Relaxed structures from a DFT study of interstitial Cl in amorphous In2O3

They can include metastable forms and reference structures, such as a clean host or a free molecule. Learned potentials proposed many of the starting structures, and made any amorphous part.

A periodic cell (ClIn72O108, charge -1), relaxed in r2SCAN:
181
Lattice="13.4645 0 0 0 13.4645 0 0 0 13.4645" pbc="T T T"
O 0.601 4.318 0.093
In 7.111 0.008 0.243
O 8.409 1.663 0.207
O 2.845 1.966 0.18
In 0.931 0.691 0.315
In 7.702 5.122 0.274
In 13.445 6.539 0.295
In 10.418 0.996 0.398
In 4.753 3.007 0.537
O 11.494 5.72 0.52
In 3.909 13.415 0.542
O 5.59 11.939 0.606
In 10.435 7.582 0.698
O 4.232 7.952 0.654
In 8.949 10.58 0.69
In 3.357 6.053 0.931
In 6.359 7.827 0.93
O 12.467 8.287 0.95
O 2.054 12.486 0.962
O 12.391 0.37 1.06
O 11.367 2.893 1.127
O 10.003 12.418 1.137
O 8.44 7.005 1.253
O 5.936 5.779 1.443
O 13.024 10.959 1.656
O 2.043 9.245 1.893
O 10.162 9.385 1.872
O 3.484 4.152 1.993
O 8.794 4.428 2.004
O 1.327 6.025 2.011
In 1.351 3.88 2.087
O 0.974 1.799 2.225
In 11.011 4.67 2.228
O 7.219 0.432 2.317
O 6.044 2.992 2.26
In 8.178 2.484 2.411
O 4.05 0.793 2.484
In 11.734 12.354 2.454
O 9.97 1.227 2.623
O 5.915 9.032 2.628
In 5.937 11.121 2.562
In 1.668 11.209 2.574
O 8.029 11.061 2.674
In 12.299 1.85 2.767
In 12.443 9.198 2.806
In 3.885 8.81 2.935
O 3.853 10.99 3.091
O 12.884 3.901 3.206
In 5.216 4.937 3.191
O 3.801 6.677 3.183
In 8.873 12.973 3.212
In 8.505 6.313 3.257
O 10.611 6.433 3.302
In 5.7 1.247 3.669
In 2.415 1.25 3.742
In 1.821 6.923 3.841
O 12.525 0.168 3.911
In 9.32 9.745 3.906
O 10.429 11.685 3.979
O 0.015 7.856 4.121
O 1.941 12.721 4.113
O 0.165 10.74 4.224
O 5.931 12.478 4.262
Cl 10.121 3.524 4.385
O 6.964 5.577 4.377
O 8.199 8.075 4.351
O 7.401 2.239 4.532
O 11.181 9.076 4.501
O 1.849 3.077 4.557
O 2.663 8.815 4.785
In 3.88 12.147 4.855
O 4.897 3.935 4.986
In 11.588 7.128 5.077
O 4.171 0.833 5.19
In 0.017 3.902 5.256
In 0.124 12.592 5.376
O 8.596 13.188 5.373
O 1.597 5.559 5.451
O 5.644 9.991 5.597
In 6.904 4.026 5.745
In 0.625 9.355 5.728
In 6.746 8.206 5.76
In 6.934 11.67 5.913
In 3.116 4.097 5.952
O 8.639 10.521 5.992
O 12.36 5.43 6.07
In 10.291 12.074 6.073
O 12.133 2.705 6.316
In 8.387 1.514 6.386
O 1.25 0.521 6.503
O 5.008 7.351 6.551
In 3.876 9.191 6.584
O 10.051 6.507 6.702
In 10.708 4.274 6.783
O 12.863 7.954 6.771
O 3.451 11.489 6.765
O 11.997 13.087 6.787
O 8.778 3.499 6.941
O 6.484 2.254 7.12
In 4.745 1.115 7.184
O 0.546 11.033 7.234
In 1.196 6.549 7.268
O 1.947 8.534 7.328
O 3.572 2.761 7.423
O 10.834 10.731 7.541
In 13.182 1.487 7.628
O 6.852 5.236 7.57
O 7.715 8.358 7.644
O 6.207 12.717 7.585
O 2.989 5.428 7.8
In 1.973 12.67 7.971
O 0.816 3.368 8.098
In 8.483 6.51 8.07
O 8.984 0.589 8.157
In 4.973 6.084 8.226
In 11.616 7.064 8.181
In 9.113 9.811 8.154
O 4.628 9.61 8.518
In 12.304 11.743 8.581
O 3.806 0.121 8.772
O 10.991 5.045 8.766
In 4.683 11.62 8.762
In 6.95 3.355 8.853
O 0.032 6.359 8.978
In 1.219 9.609 9.003
In 2.764 3.654 9.089
O 0.295 13.364 9.108
O 10.34 8.318 9.246
O 12.051 2.144 9.36
In 7.426 13.176 9.398
In 12.957 4.221 9.473
O 5.204 4.298 9.546
O 2.448 11.258 9.531
O 8.548 11.27 9.567
In 10.126 1.416 9.751
O 12.824 10.037 9.827
O 8.792 3.175 9.929
O 6.43 1.622 10.082
O 8.365 6.253 10.098
O 11.211 12.881 10.087
O 4.795 6.8 10.155
O 2.29 8.303 10.212
In 4.389 8.77 10.392
O 5.757 12.29 10.517
O 1.459 4.657 10.589
O 3.217 2.442 10.681
In 9.886 4.927 10.706
In 4.581 0.873 10.84
O 6.454 9.26 10.772
In 12.824 0.638 10.902
In 1.161 6.732 10.878
O 8.695 0.454 11.019
In 11.473 8.773 11.018
O 11.886 4.594 11.206
In 9.661 11.974 11.196
In 7.881 7.931 11.439
In 5.333 5.246 11.454
In 2.178 11.595 11.581
O 12.845 7.384 11.722
In 7.872 2.477 11.786
O 11.106 1.611 11.962
O 3.947 10.119 12.019
O 3.34 13.155 11.992
O 0.371 2.014 12.162
In 2.091 3.367 12.207
O 9.845 7.948 12.155
O 10.937 10.578 12.235
In 6.1 10.799 12.164
O 0.268 12.654 12.176
O 1.092 10.036 12.398
O 9.082 4.207 12.461
O 6.676 6.595 12.484
O 6.361 3.742 12.624
O 8.042 11.858 12.662
In 12.238 3.404 12.79
O 3.785 4.674 12.779
O 1.912 6.968 12.917
O 5.484 1.13 12.998
In 12.836 10.936 13.041
In 2.583 8.955 13.312
O 7.35 9.386 13.364

A periodic cell (ClIn72O108, charge -1), relaxed in HSE06:
181
Lattice="13.4645 0 0 0 13.4645 0 0 0 13.4645" pbc="T T T"
O 0.584 4.319 0.071
In 7.093 0.008 0.241
O 8.394 1.646 0.183
O 2.847 1.982 0.173
In 0.924 0.698 0.309
In 7.706 5.12 0.281
In 13.412 6.554 0.3
In 10.4 0.99 0.399
In 4.749 3.022 0.535
In 3.905 13.435 0.541
O 11.47 5.763 0.558
O 4.225 7.904 0.595
O 5.577 11.952 0.617
In 10.417 7.616 0.682
In 8.887 10.589 0.717
In 3.316 6.057 0.928
In 6.334 7.819 0.926
O 12.45 8.296 0.975
O 2.055 12.524 0.982
O 12.386 0.378 1.054
O 11.368 2.897 1.116
O 10.002 12.398 1.116
O 8.443 6.997 1.253
O 5.968 5.784 1.464
O 13.019 10.976 1.668
O 2.081 9.289 1.878
O 10.109 9.389 1.857
In 1.333 3.888 2.037
O 3.465 4.166 1.986
O 8.791 4.405 2.006
O 1.307 6.025 2.013
O 0.976 1.816 2.209
In 10.988 4.661 2.224
O 7.212 0.434 2.312
O 6.024 2.987 2.261
In 8.162 2.479 2.416
In 11.709 12.365 2.436
O 4.048 0.798 2.487
O 9.936 1.196 2.574
O 5.855 9.052 2.591
In 5.906 11.128 2.563
In 1.679 11.236 2.577
In 12.302 1.854 2.743
O 7.999 11.071 2.69
In 12.475 9.211 2.812
In 3.857 8.818 2.967
O 3.838 10.999 3.141
O 12.903 3.897 3.174
In 5.212 4.941 3.184
O 3.777 6.686 3.161
In 8.856 12.968 3.211
In 8.488 6.323 3.251
O 10.572 6.357 3.375
In 5.7 1.236 3.66
In 2.416 1.271 3.711
O 12.515 0.171 3.882
In 1.815 6.891 3.854
In 9.311 9.738 3.893
O 10.415 11.68 3.962
O 0.036 7.869 4.117
O 1.938 12.758 4.109
O 0.201 10.743 4.241
Cl 10.225 3.356 4.349
O 6.985 5.524 4.346
O 8.16 8.088 4.343
O 5.921 12.475 4.268
O 7.38 2.233 4.53
O 11.175 9.055 4.454
O 1.843 3.048 4.602
O 2.675 8.78 4.813
In 3.866 12.181 4.87
O 4.885 4.001 5.003
In 11.603 7.13 5.064
O 4.185 0.85 5.194
In 0.006 3.898 5.214
In 0.119 12.613 5.356
O 8.608 13.198 5.37
O 1.595 5.549 5.474
O 5.654 10.005 5.638
In 6.897 4.026 5.744
In 0.646 9.353 5.739
In 6.781 8.265 5.812
In 6.938 11.687 5.911
In 3.109 4.079 5.965
O 12.332 5.412 5.997
O 8.629 10.527 5.979
In 10.293 12.065 6.048
In 8.382 1.521 6.378
O 12.187 2.731 6.358
O 1.237 0.496 6.524
O 5.06 7.381 6.606
In 3.892 9.192 6.601
In 10.718 4.271 6.749
O 10.065 6.506 6.724
O 12.885 7.924 6.756
O 3.452 11.495 6.762
O 11.997 13.068 6.757
O 8.797 3.505 6.861
O 6.487 2.258 7.129
In 4.742 1.124 7.185
O 0.555 11.017 7.24
In 1.232 6.56 7.285
O 1.961 8.537 7.344
O 3.6 2.779 7.446
O 10.827 10.751 7.528
In 13.195 1.479 7.649
O 6.865 5.22 7.585
O 6.214 12.714 7.588
O 7.772 8.361 7.664
O 3.003 5.421 7.808
In 1.965 12.652 7.971
In 8.488 6.493 8.064
O 8.951 0.611 8.157
O 0.83 3.314 8.185
In 4.985 6.07 8.238
In 11.632 7.045 8.175
In 9.149 9.813 8.177
O 4.604 9.635 8.539
In 12.311 11.735 8.566
O 11.017 5.014 8.745
O 3.807 0.121 8.759
In 4.688 11.636 8.757
In 6.922 3.334 8.87
O 0.041 6.337 8.963
In 1.239 9.614 9.014
In 2.755 3.649 9.101
O 0.285 13.351 9.105
O 10.408 8.337 9.235
O 12.034 2.118 9.369
In 7.429 13.164 9.405
In 12.952 4.208 9.482
O 2.443 11.269 9.539
O 5.229 4.314 9.575
O 8.567 11.266 9.575
In 10.119 1.391 9.736
O 12.847 10.039 9.805
O 8.772 3.16 9.916
O 6.424 1.612 10.105
O 8.44 6.282 10.09
O 11.209 12.873 10.071
O 4.814 6.804 10.155
O 2.287 8.292 10.22
In 4.397 8.764 10.392
O 5.763 12.28 10.508
O 1.464 4.673 10.603
O 3.233 2.454 10.688
In 9.885 4.884 10.681
In 4.577 0.875 10.846
O 6.46 9.245 10.794
In 12.813 0.621 10.897
In 1.144 6.736 10.889
O 8.705 0.442 11.004
In 11.49 8.799 11.012
O 11.867 4.553 11.206
In 9.67 11.972 11.201
In 7.886 7.92 11.442
In 5.328 5.259 11.474
In 2.192 11.599 11.579
O 12.827 7.385 11.715
In 7.858 2.482 11.787
O 11.117 1.579 11.979
O 3.955 10.108 12.01
O 3.36 13.144 11.996
O 0.38 2.002 12.149
In 2.093 3.371 12.2
O 9.829 8.05 12.166
O 11.008 10.613 12.184
In 6.096 10.791 12.164
O 0.287 12.666 12.176
O 9.05 4.211 12.433
O 1.114 10.068 12.429
O 6.695 6.585 12.483
O 6.352 3.748 12.635
O 8.031 11.858 12.664
In 12.248 3.359 12.775
O 3.778 4.686 12.784
O 1.867 6.982 12.931
O 5.475 1.134 13.007
In 12.858 10.967 13.052
In 2.593 8.952 13.307
O 7.302 9.4 13.396
